Relaxed surfaces of C3Zr6Se6In2 (P63/m)

Miller indices refer to the conventional cell with roughly a = 6.2 Å, c = 21.7 Å. A slab's termination, or an adsorbate's site, needn't be the most stable one. Unless it was free, the lattice is the bulk crystal's, which may come from another functional.

A (0001) slab (6 C, 4 In, 12 Se and 12 Zr atoms), relaxed in RPBE with the first 18 atoms held:
34
Lattice="6.1779 0 0 -3.0889 5.3502 0 0 0 37.0745" pbc="T T F"
In 0 3.567 6.637
Se 4.13 0.026 8.708
Se 1.046 1.76 8.708
Se 4.091 3.564 8.708
Zr -1.02 1.787 10.494
Zr 2.051 3.574 10.494
Zr -1.032 5.34 10.494
C 0 0 11.769
C 3.089 1.783 11.775
C 0 3.567 11.762
Zr 4.12 0.01 13.044
Zr 1.037 1.777 13.044
Zr 4.109 3.563 13.044
Se -1.022 1.794 14.827
Se 2.046 3.568 14.827
Se -1.024 5.338 14.827
In 0 0 17.287
In 3.089 1.783 17.287
Se -1.023 1.793 19.739
Se 2.047 3.568 19.739
Se -1.025 5.339 19.739
Zr 4.118 0.007 21.524
Zr 1.036 1.781 21.524
Zr 4.113 3.563 21.524
C 0 0 22.803
C 3.089 1.783 22.795
C 0 3.567 22.802
Zr -1.022 1.777 24.073
Zr 2.061 3.577 24.073
Zr -1.039 5.346 24.073
Se 4.09 0.001 25.858
Se 1.045 1.808 25.858
Se 4.132 3.541 25.858
In 0 0 27.93

A (0001) slab with H added as an adsorbate (6 C, 1 H, 4 In, 12 Se and 12 Zr atoms), relaxed in RPBE with the first 18 atoms held:
35
Lattice="6.1779 0 0 -3.0889 5.3502 0 0 0 37.0745" pbc="T T F"
In 0 0 6.634
Se 4.093 0.004 8.708
Se 1.046 1.804 8.708
Se 4.128 3.542 8.708
Zr -1.02 1.787 10.494
Zr 2.051 3.574 10.494
Zr -1.032 5.34 10.494
C 0 0 11.769
C 3.089 1.783 11.775
C 0 3.567 11.762
Zr 4.12 0.01 13.044
Zr 1.037 1.777 13.044
Zr 4.109 3.563 13.044
Se -1.022 1.794 14.827
Se 2.046 3.568 14.827
Se -1.024 5.338 14.827
In 0 0 17.287
In 3.089 1.783 17.287
Se 2.062 0.003 19.726
Se -1.02 1.802 19.724
Se 2.045 3.571 19.722
Zr 4.12 0.014 21.499
Zr 1.034 1.785 21.528
Zr 4.109 3.579 21.498
C 6.17 0.007 22.8
C 3.101 1.795 22.794
C -0.006 3.577 22.799
Zr 5.099 1.804 24.005
Zr 2.063 3.616 24.013
Zr -1.011 5.32 24.039
Se 4.095 3.543 25.844
Se 1.058 5.341 25.857
Se 1.173 1.816 26.05
H -0.288 1.305 26.116
In -0.905 5.081 28.028

A (0001) slab with H added as an adsorbate (6 C, 1 H, 4 In, 12 Se and 12 Zr atoms), relaxed in RPBE with the first 18 atoms held:
35
Lattice="6.1779 0 0 -3.0889 5.3502 0 0 0 37.0745" pbc="T T F"
In 0 0 6.634
Se 4.093 0.004 8.708
Se 1.046 1.804 8.708
Se 4.128 3.542 8.708
Zr -1.02 1.787 10.494
Zr 2.051 3.574 10.494
Zr -1.032 5.34 10.494
C 0 0 11.769
C 3.089 1.783 11.775
C 0 3.567 11.762
Zr 4.12 0.01 13.044
Zr 1.037 1.777 13.044
Zr 4.109 3.563 13.044
Se -1.022 1.794 14.827
Se 2.046 3.568 14.827
Se -1.024 5.338 14.827
In 0 0 17.287
In 3.089 1.783 17.287
Se -1.022 1.796 19.72
Se 2.045 3.567 19.72
Se -1.022 5.338 19.72
Zr 4.127 0.015 21.507
Zr 1.038 1.768 21.507
Zr 4.101 3.567 21.507
C 0 0 22.79
C 3.089 1.783 22.791
C 0 3.567 22.803
Zr -1.019 1.801 24.013
Zr 2.039 3.567 24.013
Zr -1.019 5.332 24.013
Se 4.142 0.04 25.868
Se 1.053 1.743 25.868
Se 4.072 3.567 25.868
In 0 3.567 27.453
H 0 3.567 29.19

A (0001) slab (6 C, 4 In, 12 Se and 12 Zr atoms), relaxed in RPBE with the first 18 atoms held:
34
Lattice="6.1779 0 0 -3.0889 5.3502 0 0 0 37.0745" pbc="T T F"
In 0 3.567 6.637
Se 4.13 0.026 8.708
Se 1.046 1.76 8.708
Se 4.091 3.564 8.708
Zr -1.02 1.787 10.494
Zr 2.051 3.574 10.494
Zr -1.032 5.34 10.494
C 0 0 11.769
C 3.089 1.783 11.775
C 0 3.567 11.762
Zr 4.12 0.01 13.044
Zr 1.037 1.777 13.044
Zr 4.109 3.563 13.044
Se -1.022 1.794 14.827
Se 2.046 3.568 14.827
Se -1.024 5.338 14.827
In 0 0 17.287
In 3.089 1.783 17.287
Se -1.019 1.783 19.758
Se 2.053 3.556 19.753
Se -1.018 5.328 19.753
Zr 1.039 1.765 21.54
Zr 4.117 3.555 21.54
Zr 1.039 5.345 21.541
C 3.094 1.771 22.814
C 0.006 3.555 22.819
C 3.095 5.338 22.814
Zr -1.022 1.774 24.101
Zr 2.061 3.555 24.086
Zr -1.022 5.334 24.086
Se 1.065 1.771 25.877
Se 4.109 3.58 25.877
Se 1.021 5.313 25.877
In 5.155 1.77 27.977
